Relaxed point defects in Cs3NaAu3 (C2/m)

Each is one defect in a periodic cell, named by the atoms that it adds and removes. Nearby atoms may have rearranged, and its site needn't be the most stable one. Unless it was free, the lattice is the bulk crystal's, which may come from another functional.

One Na vacancy (Au24Cs24Na7), relaxed in r2SCAN:
55
Lattice="0 10.2251 0 13.0853 0 0.0469 6.4061 20.4503 -15.9243" pbc="T T T"
Au 18.263 20.45 -15.309
Au 11.729 23.223 -15.346
Au 11.729 27.903 -15.346
Au 18.283 25.563 -15.218
Na 16.657 22.99 -14.556
Na 10.006 25.563 -14.612
Na 16.657 28.136 -14.556
Cs 7.713 18.122 -13.951
Cs 7.713 22.778 -13.951
Cs 13.799 20.45 -13.894
Cs 13.994 25.563 -13.822
Au 8.969 15.338 -11.657
Cs 5.038 15.338 -11.623
Cs 11.429 17.936 -11.569
Au 15.497 17.921 -11.641
Cs 4.949 20.45 -11.561
Cs 11.429 22.964 -11.569
Au 15.497 22.98 -11.641
Au 8.768 20.45 -11.338
Au 3.961 12.801 -9.211
Au 10.509 15.338 -9.173
Cs 14.459 15.338 -9.158
Au 3.961 17.874 -9.211
Cs 7.885 12.811 -9.072
Cs 7.885 17.864 -9.072
Au 10.576 20.45 -9.084
Cs 14.467 20.45 -9.122
Cs 5.02 10.225 -6.758
Au 8.97 10.225 -6.672
Cs 11.564 12.8 -6.707
Au 15.515 12.793 -6.69
Cs 5.009 15.338 -6.748
Au 8.955 15.338 -6.67
Cs 11.564 17.876 -6.707
Au 15.515 17.883 -6.69
Cs 14.502 10.225 -4.363
Au 3.966 7.679 -4.254
Cs 7.959 7.703 -4.286
Cs 7.959 12.747 -4.286
Au 3.966 12.772 -4.254
Cs 14.512 15.338 -4.332
Au 10.518 10.225 -4.205
Au 10.481 15.338 -4.195
Cs 5.619 5.113 -2.072
Cs 12.063 7.647 -2.005
Cs 12.063 12.803 -2.005
Cs 5.318 10.225 -1.766
Na 2.91 2.648 -1.354
Na 2.91 7.577 -1.354
Na 9.452 10.225 -1.258
Na 9.502 5.113 -1.209
Au 1.268 10.225 -0.81
Au 7.902 2.553 -0.579
Au 1.276 5.113 -0.595
Au 7.902 7.672 -0.579
